Relaxed point defects in Cd3Ga2Ge3O12 (Ia-3d)

Each is one defect in a periodic cell, named by the atoms that it adds and removes. Nearby atoms may have rearranged, and its site needn't be the most stable one. Unless it was free, the lattice is the bulk crystal's, which may come from another functional.

One interstitial Ga atom (Cd12Ga9Ge12O48, charge +2, atomic moments summing to 0.8 μB), loosely relaxed in r2SCAN:
81
Lattice="6.1077 6.1077 -6.1077 6.1077 6.1077 6.1077 6.1077 -6.1077 -6.1077" pbc="T T T"
O 11.951 0.6 -10.355
Ge 10.702 0.032 -9.148
Ga 9.108 3.067 -9.105
O 13.409 2.463 -8.896
O 9.572 1.243 -8.522
Ge 12.201 3.026 -7.647
O 8.495 3.483 -7.279
O 7.922 -0.407 -6.748
O 11.575 1.813 -6.519
O 12.884 4.227 -6.537
O 6.704 -4.245 -6.376
Ge 9.133 -1.538 -6.122
Ga 12.16 -0.011 -6.054
Cd 9.151 1.528 -6.097
Ge 9.178 4.593 -6.078
Cd 15.264 4.582 -6.102
Ga 12.27 6.052 -6.121
O 6.74 1.836 -5.728
O 7.97 5.843 -5.514
O 14.052 6.488 -5.478
O 10.335 -0.428 -5.44
O 8.57 -2.79 -4.916
O 14.639 2.675 -4.89
O 9.805 3.463 -4.868
Cd 5.744 -2.691 -4.582
Ge 6.116 3.039 -4.588
Cd 12.229 3.043 -4.582
O 6.517 -0.579 -4.305
O 12.597 0.634 -4.273
O 11.808 5.468 -4.295
O 8.783 1.219 -3.687
O 15.7 4.938 -3.723
O 9.425 7.299 -3.645
O 7.36 3.634 -3.463
O 4.896 2.438 -3.446
O 13.435 8.53 -3.435
Cd 4.583 0.047 -3.101
Ge 7.642 0.016 -3.061
Cd 10.69 0.007 -3.061
Ga 15.283 3.112 -3.109
Ge 10.678 6.093 -3.084
Cd 13.744 6.121 -3.066
Ga 9.22 3 -3.043
Cd 7.637 5.744 -2.69
O 4.836 -2.404 -2.595
O 11.045 2.386 -2.625
O 13.458 3.696 -2.646
O 2.649 1.252 -2.478
O 8.772 -1.204 -2.439
O 9.624 4.834 -2.406
O 11.789 6.776 -1.883
O 6.5 0.618 -1.842
O 5.65 5.461 -1.783
Cd 6.155 3.009 -1.528
Ge 12.247 3.07 -1.516
Cd 12.223 9.155 -1.527
O 3.703 3.515 -1.274
O 8.544 2.663 -1.215
O 9.778 8.771 -1.205
O 4.327 -0.458 -0.648
O 10.369 0.393 -0.615
O 7.912 6.516 -0.579
O 11.569 4.327 -0.46
Cd 3.419 1.528 -0.367
Ga 12.205 6.162 -0.057
Ge 9.147 1.522 0.005
Cd 9.117 4.581 0.045
Ge 9.157 7.642 0.016
O 5.53 1.805 0.406
O 6.726 4.269 0.391
O 11.603 10.368 0.39
O 10.376 6.499 0.616
O 9.74 2.649 1.249
Ga 1.529 1.527 1.527
Ge 6.124 3.048 1.532
O 8.771 4.895 2.437
O 4.903 3.669 2.662
Ge 7.63 6.116 3.037
Ga 3.123 3.123 3.123
O 6.5 5.494 4.258
Ga 6.041 6.041 6.038

One interstitial Ge atom (Cd12Ga8Ge13O48, charge +4), loosely relaxed in r2SCAN:
81
Lattice="6.1077 6.1077 -6.1077 6.1077 6.1077 6.1077 6.1077 -6.1077 -6.1077" pbc="T T T"
O 11.585 0.404 -10.169
Ge 10.485 -0.709 -8.922
O 13.345 2.195 -8.945
O 11.184 3.368 -8.778
Ge 11.553 1.477 -8.577
O 9.785 0.956 -8.398
Ge 12.752 3.47 -7.715
O 9.96 -2.078 -7.643
O 8.636 3.404 -7.386
O 11.941 1.956 -6.804
O 7.92 -0.337 -6.736
O 6.633 -4.278 -6.392
O 12.904 4.41 -6.273
Ge 9.229 -1.372 -6.148
Cd 9.079 1.557 -6.063
Ge 9.207 4.545 -6.132
Cd 15.287 4.589 -6.106
Ga 18.274 6.092 -6.069
O 6.764 1.862 -5.708
O 10.452 -0.236 -5.524
O 7.925 5.635 -5.502
O 13.969 6.678 -5.404
O 8.669 -2.648 -5.049
O 14.543 2.546 -4.946
O 9.792 3.378 -4.905
Cd 6.206 -2.797 -4.718
Ge 6.107 3.047 -4.582
Cd 12.164 3.085 -4.578
O 6.414 -0.558 -4.306
O 11.804 5.508 -4.26
O 12.647 0.675 -4.243
O 15.375 4.789 -3.89
O 9.543 7.271 -3.728
O 8.823 1.064 -3.571
O 4.848 2.575 -3.414
O 7.352 3.566 -3.415
O 13.385 8.613 -3.417
Ga 15.113 2.986 -3.182
Cd 7.747 5.85 -3.181
Ge 7.529 0.011 -3.057
Cd 10.743 0.016 -3.052
Cd 4.554 0.205 -3.095
Cd 13.685 6.174 -3.082
Ga 9.213 2.988 -3.024
Ge 10.694 6.099 -3.035
O 11.005 2.351 -2.666
O 13.398 3.654 -2.613
O 9.619 4.825 -2.45
O 8.122 -1.58 -2.416
O 2.635 1.301 -2.305
O 6.445 0.643 -1.815
O 5.879 5.721 -1.828
O 11.789 6.829 -1.846
Cd 6.267 2.968 -1.478
Ge 12.175 3.02 -1.517
Cd 12.185 9.2 -1.506
O 9.653 8.81 -1.284
O 8.607 2.666 -1.182
O 4.292 -0.42 -0.659
O 8.028 6.397 -0.665
O 10.325 0.355 -0.605
O 11.564 4.324 -0.471
Ga 12.193 6.171 -0.055
Ge 9.157 7.611 -0.06
Cd 2.994 1.469 0.007
Cd 9.236 4.585 -0.026
Ga 6.063 0.11 0.077
Ge 9.175 1.547 0.075
Ga 6.259 6.124 0.088
O 5.352 1.924 0.391
O 6.743 4.272 0.412
O 11.571 10.381 0.414
O 10.423 6.591 0.627
O 9.826 2.675 1.313
Ge 6.049 3.102 1.539
O 8.842 5.022 2.461
O 4.822 3.772 2.668
Ga 3.104 2.946 2.935
Ga 9.048 3.215 2.982
Ge 7.642 6.169 3.114
O 6.509 5.496 4.295

One interstitial Ge atom (Cd12Ga8Ge13O48, charge +2), loosely relaxed in r2SCAN:
81
Lattice="6.1077 6.1077 -6.1077 6.1077 6.1077 6.1077 6.1077 -6.1077 -6.1077" pbc="T T T"
O 11.678 0.088 -10.289
Ge 11.083 1.862 -10.002
Ge 10.615 -0.612 -8.894
O 9.91 1.084 -8.7
O 13.477 2.468 -8.692
O 9.928 -2.147 -7.622
Ge 12.216 3.064 -7.579
O 8.479 3.41 -7.237
O 7.981 -0.314 -6.741
O 6.723 -4.333 -6.503
O 11.624 1.826 -6.464
O 12.823 4.316 -6.503
Ge 9.261 -1.395 -6.156
Ge 9.154 4.588 -6.07
Cd 15.228 4.558 -6.141
Cd 9.197 1.569 -6.009
O 6.765 1.814 -5.685
O 7.93 5.71 -5.455
O 13.951 6.509 -5.494
O 10.448 -0.32 -5.439
O 8.809 -2.675 -5.023
O 14.567 2.594 -4.913
O 9.82 3.478 -4.867
Cd 6.655 -2.692 -4.711
Ge 6.112 3.046 -4.595
Cd 12.189 3.083 -4.554
O 6.545 -0.551 -4.27
O 11.781 5.501 -4.285
O 12.625 0.69 -4.218
O 15.462 4.812 -3.827
O 9.534 7.328 -3.66
O 8.798 1.239 -3.646
O 7.34 3.662 -3.473
O 4.868 2.502 -3.442
O 13.397 8.498 -3.382
Cd 4.606 0.076 -3.071
Ga 15.173 3.019 -3.139
Ga 9.167 3.073 -3.052
Cd 13.713 6.105 -3.098
Ge 7.662 0.045 -3.022
Cd 10.707 0.004 -3.031
Cd 7.645 6.089 -3.032
Ge 10.672 6.103 -3.044
Ga 9.226 9.139 -2.993
O 10.958 2.402 -2.628
O 13.395 3.657 -2.612
O 4.751 -2.515 -2.547
O 8.771 -1.224 -2.46
O 9.562 4.882 -2.408
O 2.688 1.291 -2.338
O 6.498 0.655 -1.83
O 11.822 6.73 -1.846
O 5.918 5.407 -1.729
Cd 6.211 3.039 -1.503
Ge 12.17 3.012 -1.501
Cd 12.16 9.101 -1.498
O 8.535 2.7 -1.205
O 9.805 8.752 -1.189
O 4.238 -0.398 -0.657
O 10.348 0.407 -0.566
O 7.989 6.461 -0.605
O 11.597 4.293 -0.395
Ga 6.043 0.008 -0.004
Cd 3.042 1.484 0.007
Ge 9.048 1.484 -0.048
Cd 9.209 4.587 0
Ga 12.217 6.157 -0.028
Ge 9.175 7.611 0.008
Ga 12.208 12.124 -0.011
Ga 6.195 6.12 0.079
O 11.579 10.302 0.315
O 5.42 1.885 0.371
O 6.803 4.271 0.516
O 10.413 6.514 0.658
O 9.561 2.578 1.312
Ge 6.082 3.048 1.557
O 8.78 5.008 2.474
O 4.898 3.684 2.708
Ge 7.63 6.207 3.118
Ga 8.923 3.272 3.162
O 6.521 5.474 4.283

One interstitial Ge atom (Cd12Ga8Ge13O48, charge +3, atomic moments summing to 0.8 μB), loosely relaxed in r2SCAN:
81
Lattice="6.1077 6.1077 -6.1077 6.1077 6.1077 6.1077 6.1077 -6.1077 -6.1077" pbc="T T T"
O 11.665 0.178 -10.27
Ge 10.966 1.817 -9.825
Ge 10.604 -0.694 -8.842
O 13.416 2.459 -8.807
O 10.872 3.427 -8.73
O 9.857 0.97 -8.595
O 9.913 -2.128 -7.621
Ge 12.262 3.04 -7.57
O 8.491 3.421 -7.25
O 7.959 -0.324 -6.711
O 11.645 1.816 -6.475
O 12.844 4.319 -6.536
O 6.67 -4.292 -6.421
Ge 9.246 -1.394 -6.137
Ge 9.163 4.591 -6.072
Cd 15.243 4.561 -6.147
Cd 9.187 1.564 -6.022
O 6.757 1.823 -5.693
O 10.457 -0.325 -5.452
O 7.945 5.724 -5.456
O 13.963 6.524 -5.487
O 8.787 -2.685 -5.025
O 14.546 2.585 -4.911
O 9.826 3.468 -4.88
Cd 6.608 -2.706 -4.709
Ge 6.124 3.048 -4.589
Cd 12.18 3.085 -4.551
O 6.508 -0.559 -4.25
O 11.789 5.501 -4.306
O 12.618 0.692 -4.228
O 15.489 4.795 -3.853
O 9.54 7.325 -3.663
O 8.799 1.23 -3.649
O 7.36 3.655 -3.472
O 4.87 2.527 -3.431
O 13.399 8.513 -3.399
Cd 4.611 0.18 -3.082
Ga 15.153 3.028 -3.148
Ga 9.185 3.061 -3.058
Ge 10.688 6.104 -3.055
Cd 13.724 6.105 -3.095
Ge 7.66 0.035 -3.029
Cd 10.706 -0.005 -3.038
Cd 7.669 6.055 -3.048
Ga 9.229 9.142 -3.03
O 10.972 2.39 -2.626
O 13.385 3.675 -2.598
O 8.758 -1.243 -2.478
O 9.59 4.871 -2.419
O 2.662 1.327 -2.306
O 11.831 6.733 -1.853
O 6.517 0.671 -1.828
O 5.953 5.367 -1.747
Cd 6.255 3.026 -1.497
Ge 12.159 3.026 -1.491
Cd 12.135 9.105 -1.49
O 8.576 2.713 -1.18
O 9.765 8.768 -1.207
O 4.261 -0.435 -0.702
O 10.358 0.386 -0.585
O 7.983 6.476 -0.635
O 11.578 4.291 -0.367
Ga 6.055 0.016 -0.015
Cd 3.062 1.481 0.014
Ge 9.078 1.472 -0.049
Cd 9.216 4.609 -0.028
Ga 12.211 6.161 -0.025
Ge 9.164 7.62 0
Ga 12.214 12.143 -0.006
Ga 6.204 6.104 0.072
O 11.594 10.33 0.346
O 5.412 1.89 0.36
O 6.832 4.272 0.526
O 10.409 6.535 0.647
O 9.63 2.537 1.346
Ge 6.074 3.053 1.545
O 8.817 5.074 2.464
O 4.904 3.689 2.707
Ga 8.841 3.367 3.143
Ge 7.625 6.244 3.115
O 6.54 5.493 4.288

O in place of one Cd atom (Cd11Ga8Ge12O49, charge -2), loosely relaxed in r2SCAN:
80
Lattice="6.1077 6.1077 -6.1077 6.1077 6.1077 6.1077 6.1077 -6.1077 -6.1077" pbc="T T T"
O 11.575 0.859 -10.654
Ga 9.165 -3.046 -9.156
Ga 9.167 3.044 -9.166
Ge 10.753 -0.007 -9.146
O 13.447 2.572 -8.781
O 9.591 1.211 -8.549
Ge 12.22 3.048 -7.639
O 8.547 3.419 -7.328
O 7.963 -0.377 -6.733
O 6.791 -4.278 -6.613
O 11.593 1.816 -6.515
O 12.819 4.265 -6.477
Ge 9.174 -1.524 -6.1
Cd 9.181 1.525 -6.107
Ge 9.154 4.587 -6.128
Cd 15.289 4.583 -6.106
Ga 12.214 6.103 -6.096
O 6.711 1.844 -5.737
O 7.934 5.717 -5.582
O 14.071 6.485 -5.482
O 10.366 -0.4 -5.409
O 8.531 -2.617 -4.865
O 14.654 2.688 -4.888
O 9.793 3.459 -4.908
Cd 6.166 -3.049 -4.581
Ge 6.113 3.062 -4.575
Cd 12.201 3.072 -4.589
O 6.513 -0.595 -4.274
O 11.799 5.513 -4.271
O 12.601 0.656 -4.249
O 8.791 1.211 -3.694
O 15.697 4.896 -3.662
O 9.664 7.403 -3.748
O 4.876 2.435 -3.456
O 7.338 3.541 -3.433
O 13.429 8.5 -3.413
Cd 4.588 0 -3.054
Ge 7.659 0.001 -3.053
Cd 10.689 0.001 -3.054
Ga 9.157 3.09 -3.064
O 6.392 6.118 -3.084
Ge 10.613 6.108 -3.053
Cd 13.74 6.108 -3.054
Ga 9.159 9.128 -3.042
O 4.877 -2.434 -2.652
O 11.002 2.426 -2.677
O 13.428 3.715 -2.695
O 2.67 1.217 -2.467
O 8.793 -1.207 -2.412
O 9.664 4.814 -2.358
O 6.512 0.597 -1.833
O 11.8 6.704 -1.836
Ge 12.219 3.073 -1.555
O 5.46 5.245 -1.555
Cd 6.161 3.055 -1.526
Cd 12.202 9.143 -1.518
O 8.529 2.619 -1.239
O 3.588 3.38 -1.186
O 9.793 8.757 -1.199
O 10.37 0.402 -0.692
O 4.282 -0.393 -0.634
O 7.932 6.498 -0.531
O 11.646 4.252 -0.355
Cd 9.141 4.595 -0.072
Ge 9.172 1.524 -0.006
Ga 6.132 6.093 0.035
Ga 12.214 6.114 -0.011
Ge 9.152 7.628 0.019
Cd 3.033 1.513 0.073
O 5.539 1.858 0.355
O 11.594 10.4 0.406
O 6.793 4.28 0.507
O 10.389 6.501 0.634
O 9.703 2.723 1.187
Ge 6.113 3.035 1.555
O 8.778 4.888 2.466
O 4.897 3.681 2.678
Ge 7.636 6.107 3.051
O 6.493 5.452 4.246
Ga 6.136 6.12 6.069

O in place of one Cd atom (Cd11Ga8Ge12O49, charge -4), loosely relaxed in r2SCAN:
80
Lattice="6.1077 6.1077 -6.1077 6.1077 6.1077 6.1077 6.1077 -6.1077 -6.1077" pbc="T T T"
O 11.66 0.688 -10.457
Ge 10.701 -0.002 -9.164
O 13.479 2.521 -8.773
O 9.509 1.214 -8.572
Ge 12.223 3.038 -7.658
O 8.511 3.426 -7.327
O 7.92 -0.353 -6.744
O 11.601 1.813 -6.523
O 12.8 4.254 -6.491
Ge 9.11 -1.505 -6.122
Cd 9.153 1.54 -6.132
Ge 9.107 4.61 -6.122
Cd 15.26 4.568 -6.087
Ga 12.174 6.102 -6.112
O 6.69 1.853 -5.731
O 7.922 5.812 -5.667
O 10.313 -0.36 -5.492
O 14.027 6.463 -5.479
O 8.535 -2.626 -4.871
O 14.618 2.679 -4.894
O 9.754 3.462 -4.924
Cd 6.173 -3.181 -4.569
Ge 6.112 3.067 -4.563
Cd 12.172 3.063 -4.582
O 6.489 -0.568 -4.264
O 12.626 0.628 -4.297
O 11.765 5.52 -4.308
O 10.419 7.85 -3.895
O 8.731 1.214 -3.725
O 15.617 4.893 -3.652
O 4.859 2.481 -3.442
O 7.366 3.581 -3.446
O 13.315 8.508 -3.448
Cd 4.574 -0.001 -3.055
Ge 7.633 0.002 -3.056
Cd 10.673 -0.001 -3.058
Ga 9.216 3.059 -3.07
O 8.818 6.084 -3.065
Ge 10.524 6.105 -3.057
Cd 13.639 6.108 -3.056
Ga 15.191 3.07 -3.035
Ga 9.216 9.162 -3.044
O 11.006 2.134 -2.771
O 4.863 -2.485 -2.672
O 13.319 3.705 -2.666
O 2.652 1.222 -2.469
O 8.731 -1.213 -2.388
O 10.432 4.359 -2.216
O 6.49 0.571 -1.846
O 5.553 5.418 -1.764
O 11.761 6.695 -1.805
Ge 11.932 3.2 -1.605
Cd 6.17 3.179 -1.543
Cd 12.171 9.151 -1.532
O 8.537 2.63 -1.243
O 3.559 3.415 -1.2
O 9.752 8.751 -1.189
O 4.256 -0.429 -0.672
O 10.312 0.36 -0.622
O 12.676 1.893 -0.526
O 7.923 6.404 -0.454
O 11.709 4.247 -0.137
Cd 9.168 4.58 -0.078
Ga 12.192 0.069 -0.015
Ge 9.11 1.506 0.007
Ga 6.086 6.036 0.009
Ga 12.174 6.112 -0.002
Ge 9.107 7.604 0.01
Cd 3.061 1.528 0.073
O 5.593 1.859 0.134
O 11.6 10.401 0.41
O 6.568 4.212 0.519
O 10.361 6.532 0.667
O 9.667 2.693 1.194
Ge 5.82 2.907 1.6
O 8.76 4.883 2.465
O 4.896 3.973 2.764
Ga 9.084 3.035 3.03
Ge 7.604 6.106 3.052
O 6.515 5.478 4.29

O in place of one Cd atom (Cd11Ga8Ge12O49, charge -1, atomic moments summing to 0.9 μB), loosely relaxed in r2SCAN:
80
Lattice="6.1077 6.1077 -6.1077 6.1077 6.1077 6.1077 6.1077 -6.1077 -6.1077" pbc="T T T"
O 11.863 0.52 -10.274
Ge 10.645 -0.108 -8.998
O 13.419 2.622 -8.773
O 9.562 1.203 -8.544
Ge 12.19 3.083 -7.611
O 8.542 3.404 -7.35
O 7.947 -0.39 -6.75
O 6.678 -4.281 -6.458
O 11.567 1.824 -6.528
O 12.823 4.275 -6.454
Ge 9.176 4.56 -6.156
Ge 9.16 -1.528 -6.108
Cd 9.15 1.519 -6.084
Cd 15.261 4.569 -6.103
Ga 12.206 6.112 -6.087
O 6.72 1.84 -5.733
O 7.933 5.691 -5.668
O 14.055 6.49 -5.465
O 10.365 -0.398 -5.45
O 8.523 -2.621 -4.868
O 14.636 2.671 -4.876
O 9.785 3.453 -4.905
Cd 6.152 -2.935 -4.568
Ge 6.106 3.047 -4.573
Cd 12.184 3.058 -4.565
O 6.51 -0.582 -4.273
O 12.591 0.653 -4.288
O 11.783 5.499 -4.262
O 8.768 1.232 -3.684
O 15.64 4.867 -3.661
O 9.638 7.399 -3.729
O 4.865 2.427 -3.453
O 7.001 6.653 -3.545
O 13.439 8.514 -3.455
O 7.315 3.603 -3.433
Cd 10.674 0.004 -3.092
Ga 9.135 3.099 -3.055
Cd 13.694 6.101 -3.059
Cd 4.576 0.018 -3.048
Ge 7.648 0.014 -3.042
Ge 10.598 6.105 -3.049
Ga 9.162 9.137 -3.044
O 4.863 -2.409 -2.644
O 10.978 2.383 -2.64
O 13.401 3.658 -2.649
O 8.798 -1.186 -2.409
O 2.629 1.194 -2.434
O 9.637 4.815 -2.364
O 6.506 0.61 -1.824
O 11.784 6.723 -1.839
O 5.556 5.321 -1.68
Ge 12.182 3.039 -1.514
Cd 6.137 3.058 -1.529
Cd 12.192 9.119 -1.536
O 8.545 2.622 -1.194
O 3.603 3.383 -1.192
O 9.773 8.766 -1.2
O 4.292 -0.405 -0.643
O 7.93 6.503 -0.56
O 10.409 0.368 -0.53
O 11.61 4.274 -0.373
Cd 9.14 4.593 -0.065
Ge 9.174 1.516 0.035
Ga 6.131 6.1 -0.014
Ga 12.201 6.124 -0.019
Ge 9.14 7.628 0.016
Cd 3.03 1.504 0.098
O 5.505 1.848 0.365
O 6.754 4.272 0.441
O 11.599 10.385 0.399
O 10.382 6.51 0.635
O 9.838 2.636 1.241
Ge 6.102 3.042 1.533
O 8.771 4.879 2.405
O 4.894 3.685 2.665
Ga 9.164 3.05 3.042
Ge 7.628 6.096 2.998
Ga 9.132 9.128 3.071
O 6.468 5.448 4.184
Ga 6.162 6.056 5.983

O in place of one Cd atom (Cd11Ga8Ge12O49, charge -3, atomic moments summing to 0.9 μB), loosely relaxed in r2SCAN:
80
Lattice="6.1077 6.1077 -6.1077 6.1077 6.1077 6.1077 6.1077 -6.1077 -6.1077" pbc="T T T"
Ga 12.206 0.01 -12.196
O 11.347 0.843 -10.702
Ga 9.192 3.034 -9.174
Ge 10.831 -0.018 -9.121
O 13.448 2.602 -8.838
O 9.616 1.239 -8.578
Ge 12.24 3.072 -7.665
O 11.027 -0.827 -7.438
O 8.556 3.431 -7.329
O 8.053 -0.392 -6.77
O 6.77 -4.285 -6.584
O 11.6 1.858 -6.524
O 12.84 4.27 -6.484
Ge 9.409 -1.464 -6.229
Ga 6.165 -0.02 -6.136
Cd 9.189 1.524 -6.115
Ge 9.146 4.594 -6.117
Cd 15.308 4.581 -6.088
Ga 12.232 6.107 -6.098
Ga 12.154 0.012 -6.045
O 6.743 1.831 -5.743
O 7.916 5.714 -5.562
O 14.101 6.489 -5.475
O 10.355 -0.309 -5.196
O 8.67 -2.54 -4.933
O 14.659 2.676 -4.909
O 9.764 3.463 -4.887
Cd 6.157 -3.101 -4.604
Ge 6.125 3.036 -4.576
Cd 12.196 3.078 -4.594
O 6.511 -0.592 -4.287
O 11.826 5.504 -4.27
O 12.619 0.678 -4.238
O 8.749 1.249 -3.668
O 15.734 4.867 -3.656
O 9.69 7.406 -3.739
O 4.879 2.385 -3.491
O 7.301 3.526 -3.38
O 13.453 8.504 -3.43
Cd 4.579 -0.012 -3.072
Ge 7.655 0.003 -3.058
Ga 3.069 3.044 -3.067
Ge 10.646 6.111 -3.052
Cd 13.814 6.101 -3.055
Cd 10.686 0.031 -3.005
Ga 9.142 3.088 -3.033
O 6.507 6.041 -3.024
O 4.887 -2.396 -2.656
O 11.008 2.445 -2.67
O 13.438 3.693 -2.716
O 2.678 1.188 -2.496
O 8.778 -1.207 -2.409
O 9.671 4.829 -2.36
O 6.496 0.58 -1.835
O 11.851 6.699 -1.846
Ge 12.246 3.069 -1.558
Cd 6.077 3.083 -1.528
Cd 12.217 9.135 -1.521
O 8.538 2.611 -1.216
O 3.559 3.22 -1.201
O 9.765 8.751 -1.229
O 10.358 0.384 -0.758
O 4.281 -0.393 -0.607
O 7.872 6.494 -0.525
O 11.685 4.253 -0.366
Cd 9.104 4.606 -0.088
Ge 9.227 1.522 0.018
Ge 9.131 7.614 -0.015
Cd 2.999 1.515 0.118
O 5.567 1.848 0.364
O 6.719 4.285 0.441
O 11.609 10.365 0.396
O 10.386 6.49 0.571
O 9.691 2.8 1.159
Ge 6.132 3.034 1.553
O 8.749 4.869 2.448
O 4.945 3.673 2.706
Ga 3.07 3.066 3.003
Ge 7.627 6.093 3.059
O 6.499 5.46 4.276

O in place of one Cd atom (Cd11Ga8Ge12O49, charge +1, atomic moments summing to 0.9 μB), loosely relaxed in r2SCAN:
80
Lattice="6.1077 6.1077 -6.1077 6.1077 6.1077 6.1077 6.1077 -6.1077 -6.1077" pbc="T T T"
O 11.944 0.542 -10.159
Ge 10.477 -0.005 -9.16
O 13.425 2.589 -8.818
O 9.48 1.227 -8.489
Ge 12.21 3.086 -7.626
O 8.526 3.45 -7.339
O 7.923 -0.387 -6.764
O 11.61 1.823 -6.539
O 12.836 4.276 -6.468
O 6.68 -4.288 -6.434
Ge 9.173 -1.5 -6.168
Cd 9.127 1.545 -6.076
Ge 9.165 4.582 -6.12
Cd 15.235 4.563 -6.14
Ga 12.191 6.099 -6.082
O 6.729 1.831 -5.747
O 10.42 -0.35 -5.629
O 7.948 5.716 -5.552
O 14.028 6.496 -5.451
O 8.579 -2.629 -4.942
O 14.633 2.655 -4.877
O 9.775 3.44 -4.893
Cd 6.152 -2.94 -4.576
Ge 6.104 3.022 -4.589
Cd 12.191 3.082 -4.563
O 6.516 -0.599 -4.285
O 11.742 5.479 -4.263
O 12.594 0.661 -4.224
O 8.797 1.204 -3.671
O 15.586 4.878 -3.732
O 9.582 7.387 -3.737
O 4.866 2.408 -3.469
O 13.423 8.566 -3.484
O 7.317 3.528 -3.401
Cd 4.586 0 -3.054
Ge 7.639 0.001 -3.054
Cd 10.686 0.001 -3.055
Ge 10.571 6.107 -3.053
Cd 13.605 6.108 -3.054
Ga 9.17 3.069 -3.038
O 6.775 6.128 -3.037
O 4.865 -2.409 -2.64
O 10.989 2.388 -2.638
O 13.424 3.649 -2.623
O 8.799 -1.203 -2.439
O 2.649 1.208 -2.375
O 9.589 4.825 -2.367
O 5.835 5.56 -2.05
O 6.515 0.598 -1.823
O 11.743 6.738 -1.845
Cd 6.156 2.941 -1.534
Ge 12.192 3.028 -1.499
Cd 12.191 9.133 -1.544
O 3.761 3.556 -1.311
O 8.575 2.626 -1.169
O 9.773 8.775 -1.215
O 4.283 -0.404 -0.641
O 7.946 6.498 -0.56
O 10.421 0.351 -0.469
O 11.58 4.268 -0.381
Ga 0.085 -0.067 -0.08
Cd 3.048 1.518 0.047
Cd 9.156 4.588 -0.046
Ga 12.192 6.116 -0.026
Ge 9.163 7.632 0.011
Ge 9.171 1.502 0.061
Ga 6.191 6.173 0.081
O 6.681 4.288 0.329
O 5.469 1.841 0.38
O 11.611 10.39 0.428
O 10.39 6.51 0.64
O 9.861 2.566 1.304
Ge 6.084 3.078 1.499
O 8.756 4.902 2.379
O 4.882 3.717 2.639
Ga 3.065 3.039 3.037
Ga 9.138 3.099 3.055
Ge 7.646 6.109 3.055
Ga 9.139 9.116 3.052
O 6.484 5.45 4.224

O in place of one Ga atom (Cd12Ga7Ge12O49, charge +1, atomic moments summing to 1.8 μB), loosely relaxed in r2SCAN:
80
Lattice="6.1077 6.1077 -6.1077 6.1077 6.1077 6.1077 6.1077 -6.1077 -6.1077" pbc="T T T"
O 11.789 0.798 -10.178
Ge 10.646 0.007 -9.076
Ga 9.152 3.072 -9.12
O 13.45 2.453 -8.752
O 9.494 1.224 -8.479
Ge 12.222 3.043 -7.62
O 8.499 3.483 -7.327
O 7.919 -0.424 -6.722
O 11.576 1.801 -6.536
O 12.868 4.248 -6.482
Ge 9.132 -1.557 -6.103
Ga 6.105 0.027 -6.091
Cd 9.136 1.515 -6.115
Cd 15.346 4.54 -6.055
Ge 9.187 4.567 -6.111
Ga 12.249 6.072 -6.113
O 6.75 1.822 -5.697
O 10.371 -0.428 -5.511
O 8.057 5.76 -5.454
O 14.167 6.43 -5.546
O 8.474 -2.71 -4.909
O 14.66 2.641 -4.865
O 9.811 3.41 -4.919
Ge 6.058 3.02 -4.571
Cd 12.238 3.025 -4.611
Cd 6.092 -2.995 -4.516
O 6.512 -0.631 -4.257
O 12.653 0.665 -4.347
O 11.857 5.487 -4.268
O 8.782 1.199 -3.682
O 9.554 7.314 -3.685
O 15.639 4.886 -3.61
O 7.309 3.661 -3.469
O 13.448 8.525 -3.457
O 4.882 2.378 -3.39
Cd 10.705 -0.054 -3.211
Ga 9.13 3.053 -3.112
Cd 7.607 6.068 -3.142
Ge 10.692 6.104 -3.061
Cd 4.591 0.005 -3.033
Ge 7.652 -0.012 -3.04
Ga 3.057 3.019 -3.026
Cd 13.728 6.112 -3.008
Ga 9.152 9.147 -3.047
O 10.959 2.419 -2.724
O 4.88 -2.424 -2.618
O 13.421 3.65 -2.618
O 9.575 4.862 -2.453
O 8.819 -1.202 -2.404
O 2.599 1.203 -2.375
O 6.534 0.612 -1.817
O 5.702 5.419 -1.818
O 11.808 6.717 -1.826
Ge 12.084 3.145 -1.607
Cd 6.105 3.048 -1.523
Cd 12.214 9.245 -1.493
O 8.544 2.676 -1.228
O 3.658 3.39 -1.183
O 9.785 8.757 -1.225
O 10.512 0.605 -0.721
O 7.951 6.505 -0.664
O 4.316 -0.422 -0.643
O 12.575 1.794 -0.384
O 11.574 4.266 -0.361
O 11.818 0.562 -0.195
Cd 3.117 1.491 0.015
Cd 9.143 4.623 -0.008
Ga 6.119 6.092 -0.034
Ge 9.159 7.63 -0.005
Ge 9.104 1.629 0.057
O 5.551 1.8 0.385
O 6.75 4.268 0.414
O 11.479 10.302 0.426
O 10.384 6.511 0.631
O 9.799 2.688 1.253
Ge 6.116 3.037 1.529
O 8.825 4.898 2.399
O 4.851 3.63 2.612
Ge 7.648 6.091 2.99
O 6.424 5.383 4.04
